Relaxed point defects in Zr6Pd16Si7 (Fm-3m)

Each is one defect in a periodic cell, named by the atoms that it adds and removes. Nearby atoms may have rearranged, and its site needn't be the most stable one. Unless it was free, the lattice is the bulk crystal's, which may come from another functional.

One interstitial C atom (CPd32Si14Zr12), relaxed in r2SCAN with the lattice free:
59
Lattice="-6.081 0 6.081 6.081 0 6.081 0 12.1629 0" pbc="T T T"
Zr 0.002 2.464 0.018
Si 0.002 6.058 0.018
Zr 0.002 9.651 0.018
Pd -1.409 4.651 1.429
Pd 1.414 4.651 1.429
Pd -1.409 7.465 1.429
Pd 1.414 7.465 1.429
Pd -1.985 1.961 2.006
Pd 1.99 1.961 2.006
Pd -1.985 10.154 2.006
Pd 1.99 10.154 2.006
Zr 0.002 12.139 2.51
Si 0.002 3.027 3.056
Si -3.038 6.058 3.058
Si 3.043 6.058 3.058
Si 0.002 9.088 3.056
Si -3.038 12.139 3.058
Si 3.043 12.139 3.058
Zr 0.002 6.058 3.738
Pd -4.091 1.961 4.111
Pd 4.096 1.961 4.111
Pd -2.005 4.045 4.092
Pd 2.009 4.045 4.092
Pd -2.005 8.07 4.092
Pd 2.009 8.07 4.092
Pd -4.091 10.154 4.111
Pd 4.096 10.154 4.111
Pd -1.408 1.388 4.689
Pd 1.412 1.388 4.689
Pd -4.667 4.651 4.687
Pd 4.672 4.651 4.687
Pd -4.667 7.465 4.687
Pd 4.672 7.465 4.687
Pd -1.408 10.727 4.689
Pd 1.412 10.727 4.689
Si -3.041 3.027 6.099
Si 3.046 3.027 6.099
Zr 0.002 3.693 6.099
Zr -2.358 6.058 6.099
C 0.002 6.058 6.099
Zr 2.363 6.058 6.099
Zr 0.002 8.422 6.099
Si -3.041 9.088 6.099
Si 3.046 9.088 6.099
Zr -3.586 12.139 6.099
Si 0.002 12.139 6.099
Zr 3.591 12.139 6.099
Pd -1.408 1.388 7.509
Pd 1.412 1.388 7.509
Pd -1.408 10.727 7.509
Pd 1.412 10.727 7.509
Pd -2.005 4.045 8.106
Pd 2.009 4.045 8.106
Pd -2.005 8.07 8.106
Pd 2.009 8.07 8.106
Zr 0.002 6.058 8.46
Si 0.002 3.027 9.142
Si 0.002 9.088 9.142
Zr 0.002 12.139 9.688
